Relaxed structures from a DFT study of Bi on Si's site at the 30° Shockley partial in Si (Fd-3m)

They can include metastable forms and reference structures, such as a clean host or a free molecule. Learned potentials proposed many of the starting structures, and made any amorphous part.

The defect in the dipole's cell (BiSi575, net moment 1 μB), relaxed in r2SCAN:
576
Lattice="20.5541 -18.8822 0.9265 19.5229 18.8822 -0.7957 0 0 15.3992" pbc="T T T"
Si 11.991 6.628 -0.258
Si 12.005 9 -0.298
Si 27.567 9.825 -0.267
Si 25.379 6.676 -0.182
Si 25.361 9.024 -0.187
Si 14.24 9.8 -0.192
Si 14.269 12.167 -0.164
Si 21.016 2.741 -0.053
Si 16.55 3.53 -0.087
Si 23.223 3.533 -0.081
Si 16.501 5.886 -0.15
Si 23.17 5.885 -0.13
Si 18.725 6.667 -0.125
Si 18.709 9.023 -0.135
Si 20.932 9.807 -0.134
Si 20.943 12.163 -0.101
Si 16.512 12.948 -0.103
Si 23.161 12.952 -0.13
Si 23.199 15.307 -0.061
Si 16.601 15.306 -0.008
Si 18.831 16.107 0.002
Si 12.38 -0.413 0.141
Si 14.552 0.386 0.067
Si 21.115 0.388 0.054
Si 12.422 -2.78 0.265
Si 25.736 -2.746 0.25
Si 28.088 -6.666 0.405
Si 10.289 -6.035 0.435
Si 10.285 -3.727 0.436
Si 30.323 -5.843 0.516
Si 30.342 -3.449 0.463
Si 8.049 -6.726 0.555
Si 5.882 -2.773 0.674
Si 32.614 -2.709 0.849
Si 5.954 -0.393 0.852
Si 3.79 0.41 0.945
Si 39.561 -0.406 1.076
Si 37.372 0.401 1.13
Si 4.066 2.764 1.165
Si 6.335 3.529 1.246
Si 32.828 -0.366 1.286
Si 6.379 5.893 1.321
Si 33.114 3.617 1.438
Si 33.132 5.954 1.481
Si 8.628 6.645 1.521
Si 30.905 2.878 1.646
Si 28.699 6.719 1.603
Si 28.688 9.057 1.629
Si 10.879 9.833 1.585
Si 9.188 -0.625 1.718
Si 10.952 2.69 1.683
Si 13.141 5.867 1.69
Si 26.5 5.907 1.732
Si 15.362 9.025 1.746
Si 24.252 9.805 1.746
Si 24.345 2.748 1.843
Si 13.177 3.507 1.767
Si 26.54 3.557 1.78
Si 19.841 5.881 1.808
Si 15.369 6.663 1.762
Si 22.057 6.666 1.795
Si 22.038 9.019 1.786
Si 17.594 9.806 1.789
Si 17.613 12.165 1.824
Si 24.255 12.152 1.775
Si 19.842 12.952 1.836
Si 28.829 -0.373 1.927
Si 24.473 0.393 1.928
Si 17.678 2.743 1.86
Si 19.894 3.527 1.861
Si 19.905 15.309 1.917
Si 22.126 16.108 1.893
Si 15.596 -0.404 2.04
Si 22.268 -0.399 1.969
Si 11.248 0.365 2.039
Si 17.799 0.39 1.999
Si 17.969 -16.112 2.1
Si 20.194 -15.317 2.082
Si 20.169 -3.536 2.109
Si 15.722 -2.757 2.125
Si 22.383 -2.752 2.113
Si 20.241 -12.96 2.152
Si 15.822 -12.155 2.206
Si 22.471 -12.178 2.169
Si 15.821 -9.807 2.23
Si 22.487 -9.819 2.197
Si 18.037 -9.026 2.192
Si 24.72 -9.041 2.244
Si 18.014 -6.674 2.179
Si 24.707 -6.679 2.22
Si 13.57 -5.907 2.242
Si 20.23 -5.89 2.168
Si 13.525 -3.554 2.191
Si 26.899 -3.527 2.205
Si 11.387 -9.064 2.347
Si 26.939 -5.89 2.299
Si 9.173 -2.885 2.329
Si 29.124 -2.701 2.299
Si 30.89 0.618 2.257
Si 29.203 -9.855 2.404
Si 11.375 -6.727 2.371
Si 31.453 -6.664 2.473
Si 6.944 -5.956 2.5
Si 6.966 -3.618 2.548
Si 33.701 -5.906 2.67
Si 7.26 0.365 2.7
Si 33.753 -3.54 2.756
Si 36.024 -2.773 2.83
Si 2.722 -0.405 2.865
Si 0.532 0.401 2.919
Si 36.294 -0.417 3.045
Si 34.128 0.385 3.138
Si 7.48 2.705 3.153
Si 34.199 2.767 3.31
Si 32.025 6.721 3.424
Si 9.75 3.43 3.538
Si 29.789 3.72 3.536
Si 9.755 5.822 3.479
Si 29.786 6.028 3.54
Si 11.995 9.026 3.539
Si 11.991 6.644 3.583
Si 27.582 9.811 3.583
Si 14.321 2.726 3.729
Si 27.647 2.777 3.7
Si 16.496 5.881 3.702
Si 23.179 5.886 3.716
Si 18.722 6.664 3.726
Si 25.385 6.689 3.66
Si 18.71 9.02 3.714
Si 25.365 9.035 3.66
Si 14.233 9.813 3.656
Si 20.933 9.807 3.716
Si 14.254 12.183 3.685
Si 20.95 12.163 3.747
Si 16.497 12.954 3.749
Si 23.171 12.952 3.718
Si 27.69 0.409 3.821
Si 21.021 2.745 3.793
Si 16.544 3.523 3.766
Si 23.228 3.533 3.764
Si 16.552 15.314 3.831
Si 23.228 15.309 3.785
Si 18.794 16.107 3.848
Si 18.951 -0.396 3.914
Si 25.52 -0.398 3.899
Si 14.441 0.379 3.949
Si 21.153 0.392 3.889
Si 21.279 -16.114 4
Si 16.884 -15.312 4.047
Si 23.521 -15.321 4.024
Si 16.84 -3.542 4.049
Si 19.043 -2.75 4.019
Si 12.228 -0.432 4.048
Si 16.917 -12.956 4.112
Si 23.577 -12.962 4.097
Si 19.137 -12.172 4.086
Si 19.144 -9.815 4.114
Si 21.368 -9.034 4.117
Si 21.348 -6.677 4.101
Si 16.901 -5.893 4.104
Si 23.573 -5.898 4.128
Si 23.516 -3.542 4.055
Si 12.416 -2.777 4.123
Si 25.737 -2.746 4.09
Si 25.82 -12.188 4.163
Si 12.507 -9.831 4.244
Si 25.844 -9.821 4.183
Si 14.712 -9.028 4.164
Si 14.691 -6.68 4.155
Si 28.085 -9.042 4.3
Si 28.093 -6.662 4.25
Si 10.245 -5.914 4.293
Si 10.226 -3.554 4.301
Si 30.346 -3.452 4.273
Si 8.047 -6.725 4.407
Si 30.33 -5.842 4.357
Si 5.928 -2.792 4.517
Si 6.137 -0.43 4.639
Si 32.63 -2.734 4.673
Si 3.93 0.393 4.748
Si 30.932 0.615 4.711
Si 32.982 -0.402 5.031
Si 39.495 -0.406 4.963
Si 37.302 0.397 5.029
Si 4.087 2.756 5.004
Si 6.349 3.519 5.079
Si 6.387 5.887 5.162
Si 33.131 3.615 5.254
Si 33.138 5.952 5.323
Si 30.929 2.867 5.367
Si 8.633 6.643 5.365
Si 10.876 9.838 5.435
Si 10.924 2.677 5.546
Si 13.131 5.857 5.532
Si 28.694 6.724 5.502
Si 28.687 9.06 5.504
Si 13.162 3.492 5.615
Si 26.526 3.573 5.611
Si 26.491 5.919 5.58
Si 15.362 6.658 5.61
Si 22.06 6.665 5.642
Si 15.358 9.023 5.589
Si 22.038 9.017 5.636
Si 17.592 9.803 5.634
Si 24.252 9.801 5.598
Si 24.252 12.148 5.631
Si 28.977 -0.348 5.672
Si 17.684 2.744 5.707
Si 24.336 2.751 5.697
Si 19.898 3.528 5.71
Si 19.844 5.882 5.656
Si 17.614 12.162 5.664
Si 19.844 12.951 5.679
Si 19.909 15.309 5.745
Si 22.134 16.108 5.725
Si 15.632 -0.404 5.846
Si 22.236 -0.399 5.843
Si 17.826 0.391 5.821
Si 24.431 0.397 5.815
Si 20.183 -15.318 5.938
Si 22.365 -2.752 5.949
Si 17.955 -16.115 5.958
Si 20.236 -12.96 6.005
Si 15.825 -12.154 6.05
Si 22.466 -12.174 6.021
Si 22.486 -9.815 6.046
Si 18.037 -9.026 6.043
Si 18.011 -6.675 6.032
Si 20.226 -5.892 6.018
Si 13.533 -3.557 6.042
Si 20.157 -3.539 5.953
Si 26.907 -3.513 6.045
Si 15.729 -2.757 5.969
Si 11.091 0.346 5.988
Si 15.821 -9.806 6.079
Si 24.719 -9.035 6.094
Si 24.711 -6.672 6.068
Si 13.576 -5.909 6.085
Si 26.944 -5.879 6.14
Si 29.142 -2.684 6.1
Si 11.387 -9.065 6.173
Si 11.379 -6.729 6.172
Si 29.203 -9.856 6.251
Si 31.445 -6.658 6.327
Si 9.148 -2.874 6.308
Si 6.939 -5.96 6.356
Si 6.949 -3.623 6.428
Si 33.69 -5.898 6.531
Si 33.73 -3.53 6.622
Si 35.996 -2.765 6.69
Si 2.783 -0.405 6.658
Si 0.59 0.4 6.724
Si 7.094 0.392 6.653
Si 36.153 -0.399 6.94
Si 9.144 -0.622 6.964
Si 33.944 0.423 7.044
Si 7.45 2.722 7.023
Si 34.157 2.785 7.165
Si 9.748 5.824 7.332
Si 32.028 6.721 7.269
Si 9.735 3.437 7.394
Si 29.846 3.547 7.372
Si 29.83 5.908 7.382
Si 11.99 6.632 7.426
Si 12.002 9.006 7.374
Si 27.567 9.825 7.434
Si 27.639 2.807 7.524
Si 16.501 5.887 7.549
Si 25.379 6.677 7.517
Si 25.361 9.024 7.513
Si 14.235 9.807 7.502
Si 14.26 12.177 7.528
Si 27.812 0.475 7.576
Si 14.332 2.732 7.574
Si 21.016 2.742 7.646
Si 16.551 3.53 7.613
Si 23.222 3.534 7.618
Si 23.17 5.886 7.569
Si 18.725 6.667 7.575
Si 18.708 9.024 7.563
Si 20.931 9.807 7.566
Si 20.942 12.163 7.597
Si 16.506 12.951 7.59
Si 23.161 12.951 7.57
Si 23.199 15.306 7.638
Si 25.618 -0.389 7.711
Si 16.588 15.31 7.654
Si 18.823 16.107 7.682
Si 21.292 -16.114 7.841
Si 12.381 -0.413 7.841
Si 18.912 -0.399 7.777
Si 14.553 0.386 7.767
Si 21.114 0.389 7.752
Si 16.86 -15.316 7.9
Si 23.532 -15.324 7.863
Si 23.582 -12.965 7.94
Si 19.13 -12.175 7.937
Si 21.349 -6.677 7.949
Si 16.838 -3.539 7.904
Si 23.49 -3.537 7.886
Si 19.044 -2.752 7.874
Si 25.703 -2.746 7.904
Si 16.907 -12.959 7.963
Si 25.825 -12.195 8.006
Si 19.143 -9.818 7.963
Si 25.844 -9.826 8.029
Si 14.707 -9.032 8.015
Si 21.366 -9.034 7.967
Si 14.682 -6.683 8.008
Si 16.893 -5.893 7.956
Si 23.574 -5.895 7.974
Si 12.424 -2.78 7.967
Si 12.493 -9.816 8.093
Si 28.083 -9.046 8.147
Si 28.084 -6.664 8.096
Si 10.289 -6.035 8.136
Si 10.287 -3.727 8.138
Si 30.326 -3.44 8.085
Si 30.316 -5.837 8.213
Si 8.05 -6.726 8.256
Si 5.882 -2.774 8.373
Si 32.598 -2.712 8.552
Si 5.955 -0.393 8.551
Si 3.79 0.408 8.643
Si 39.557 -0.407 8.768
Si 37.367 0.4 8.821
Si 4.065 2.763 8.864
Si 6.334 3.526 8.944
Si 32.822 -0.37 8.986
Si 6.377 5.89 9.019
Si 33.11 3.616 9.127
Si 33.13 5.953 9.176
Si 8.627 6.641 9.218
Si 30.903 2.873 9.346
Si 28.7 6.717 9.305
Si 28.688 9.055 9.33
Si 10.887 9.805 9.269
Si 9.188 -0.625 9.419
Si 10.951 2.691 9.381
Si 13.139 5.873 9.382
Si 26.5 5.905 9.43
Si 15.36 9.027 9.44
Si 24.253 9.803 9.448
Si 24.344 2.75 9.542
Si 13.176 3.511 9.463
Si 26.54 3.555 9.474
Si 19.842 5.881 9.508
Si 15.368 6.665 9.459
Si 22.058 6.666 9.496
Si 22.038 9.018 9.486
Si 17.592 9.809 9.486
Si 17.612 12.168 9.517
Si 24.255 12.151 9.476
Si 19.841 12.953 9.532
Si 28.782 -0.283 9.577
Si 24.47 0.396 9.624
Si 17.679 2.743 9.56
Si 19.895 3.527 9.562
Si 19.896 15.31 9.606
Si 22.119 16.108 9.587
Si 28.924 -2.597 9.724
Si 15.597 -0.403 9.741
Si 22.266 -0.399 9.667
Si 11.248 0.366 9.738
Si 17.801 0.39 9.7
Si 17.967 -16.113 9.795
Si 20.192 -15.319 9.779
Si 20.172 -3.536 9.808
Si 15.725 -2.756 9.827
Si 22.386 -2.751 9.807
Si 20.239 -12.962 9.85
Si 15.821 -12.156 9.904
Si 22.469 -12.181 9.867
Si 15.821 -9.808 9.929
Si 22.482 -9.821 9.894
Si 18.037 -9.027 9.892
Si 24.714 -9.046 9.941
Si 18.015 -6.674 9.878
Si 24.699 -6.683 9.918
Si 13.571 -5.907 9.943
Si 20.231 -5.89 9.867
Si 13.528 -3.554 9.893
Si 26.799 -3.538 9.863
Si 11.387 -9.064 10.048
Si 26.93 -5.899 9.99
Si 9.172 -2.885 10.029
Si 30.885 0.608 9.955
Si 29.2 -9.86 10.099
Si 11.376 -6.727 10.072
Si 31.468 -6.705 10.144
Si 6.944 -5.956 10.2
Si 6.964 -3.618 10.248
Si 33.705 -5.907 10.378
Si 33.807 -3.538 10.43
Si 7.259 0.364 10.399
Si 36.06 -2.772 10.512
Si 2.719 -0.406 10.562
Si 0.528 0.398 10.615
Si 36.298 -0.412 10.74
Si 34.14 0.412 10.818
Si 7.479 2.705 10.853
Si 34.205 2.786 11.001
Si 32.027 6.718 11.123
Si 9.75 3.43 11.238
Si 29.791 3.715 11.239
Si 9.755 5.821 11.179
Si 29.787 6.024 11.241
Si 11.999 9.019 11.238
Si 11.992 6.64 11.281
Si 27.582 9.811 11.283
Si 14.319 2.732 11.428
Si 27.644 2.783 11.403
Si 16.495 5.882 11.4
Si 23.18 5.885 11.417
Si 18.721 6.665 11.426
Si 25.389 6.681 11.365
Si 18.708 9.022 11.412
Si 25.367 9.029 11.362
Si 14.236 9.807 11.356
Si 20.931 9.808 11.415
Si 14.264 12.176 11.384
Si 20.948 12.165 11.446
Si 16.505 12.953 11.448
Si 23.17 12.953 11.417
Si 27.681 0.418 11.525
Si 21.024 2.743 11.495
Si 16.544 3.524 11.465
Si 23.231 3.531 11.467
Si 16.566 15.313 11.53
Si 23.22 15.31 11.483
Si 18.802 16.106 11.548
Si 18.954 -0.396 11.616
Si 25.513 -0.392 11.598
Si 14.44 0.383 11.648
Si 21.157 0.39 11.592
Si 21.274 -16.118 11.698
Si 16.89 -15.306 11.744
Si 23.516 -15.327 11.723
Si 19.053 -2.75 11.723
Si 12.227 -0.431 11.748
Si 16.92 -12.952 11.811
Si 23.57 -12.971 11.796
Si 19.139 -12.169 11.785
Si 19.146 -9.814 11.814
Si 21.369 -9.033 11.817
Si 21.348 -6.677 11.801
Si 16.903 -5.893 11.804
Si 23.574 -5.898 11.829
Si 16.847 -3.541 11.751
Si 23.514 -3.541 11.758
Si 12.416 -2.776 11.823
Si 25.73 -2.74 11.793
Si 25.81 -12.205 11.862
Si 12.508 -9.833 11.944
Si 25.826 -9.843 11.881
Si 14.713 -9.029 11.864
Si 14.693 -6.68 11.855
Bi 30.397 -3.447 11.877
Si 28.065 -9.079 11.999
Si 28.049 -6.713 11.953
Si 10.245 -5.915 11.993
Si 10.226 -3.554 12.001
Si 8.047 -6.725 12.107
Si 30.326 -6.116 12.081
Si 5.922 -2.792 12.215
Si 6.134 -0.43 12.338
Si 32.93 -2.658 12.429
Si 3.927 0.391 12.447
Si 30.939 0.595 12.41
Si 39.497 -0.407 12.661
Si 33.034 -0.333 12.746
Si 37.305 0.399 12.727
Si 4.084 2.754 12.704
Si 6.348 3.515 12.779
Si 6.385 5.882 12.862
Si 33.134 3.612 12.955
Si 33.138 5.951 13.024
Si 30.932 2.855 13.067
Si 8.632 6.637 13.067
Si 10.923 2.678 13.246
Si 13.129 5.862 13.237
Si 28.695 6.723 13.203
Si 28.687 9.059 13.203
Si 10.887 9.798 13.154
Si 13.16 3.496 13.317
Si 26.534 3.557 13.329
Si 26.496 5.907 13.287
Si 15.362 6.657 13.31
Si 22.06 6.666 13.342
Si 15.36 9.02 13.29
Si 22.037 9.018 13.335
Si 17.592 9.803 13.336
Si 24.252 9.801 13.297
Si 24.251 12.148 13.33
Si 28.967 -0.329 13.389
Si 17.683 2.744 13.406
Si 24.34 2.749 13.4
Si 19.898 3.528 13.409
Si 19.844 5.882 13.355
Si 17.617 12.162 13.367
Si 19.846 12.952 13.38
Si 22.131 16.109 13.428
Si 15.632 -0.403 13.545
Si 22.242 -0.401 13.548
Si 17.827 0.392 13.521
Si 24.438 0.395 13.524
Si 19.906 15.309 13.452
Si 20.184 -15.318 13.637
Si 17.955 -16.113 13.657
Si 20.236 -12.96 13.705
Si 22.466 -12.175 13.721
Si 22.485 -9.815 13.747
Si 18.038 -9.026 13.743
Si 18.013 -6.674 13.732
Si 20.229 -5.891 13.72
Si 13.534 -3.557 13.74
Si 20.17 -3.537 13.661
Si 15.73 -2.756 13.668
Si 22.383 -2.753 13.664
Si 11.091 0.346 13.688
Si 15.826 -12.154 13.75
Si 15.822 -9.806 13.779
Si 24.719 -9.039 13.795
Si 24.71 -6.673 13.769
Si 13.576 -5.909 13.785
Si 26.88 -3.519 13.76
Si 11.387 -9.067 13.873
Si 11.379 -6.731 13.872
Si 26.945 -5.886 13.85
Si 29.201 -9.864 13.955
Si 9.145 -2.874 14.007
Si 29.064 -2.626 13.967
Si 31.469 -6.714 14.068
Si 6.937 -5.959 14.055
Si 6.946 -3.622 14.127
Si 33.708 -5.914 14.235
Si 33.818 -3.549 14.383
Si 36.055 -2.768 14.417
Si 2.782 -0.404 14.36
Si 0.59 0.4 14.426
Si 7.092 0.392 14.353
Si 36.169 -0.397 14.646
Si 9.143 -0.622 14.662
Si 7.45 2.721 14.724
Si 33.973 0.451 14.768
Si 34.169 2.806 14.875
Si 9.748 5.822 15.035
Si 32.029 6.718 14.97
Si 9.734 3.436 15.095
Si 29.849 3.545 15.072
Si 29.831 5.906 15.081
Si 27.651 2.785 15.25
Si 27.837 0.443 15.329
Si 14.332 2.732 15.275
Si 25.63 -0.394 15.42
Si 21.291 -16.114 15.541
Si 18.912 -0.399 15.477
Si 16.871 -15.307 15.603
Si 23.531 -15.324 15.563
Si 23.582 -12.964 15.64
Si 19.134 -12.17 15.638
Si 16.838 -3.539 15.602
Si 23.515 -3.536 15.61
Si 19.045 -2.752 15.574
Si 16.913 -12.952 15.664
Si 25.825 -12.196 15.707
Si 19.146 -9.814 15.664
Si 25.845 -9.826 15.73
Si 14.707 -9.033 15.714
Si 21.369 -9.032 15.669
Si 14.682 -6.684 15.708
Si 21.353 -6.675 15.651
Si 16.893 -5.893 15.656
Si 23.578 -5.894 15.679
Si 12.493 -9.818 15.793
Si 28.085 -9.046 15.85
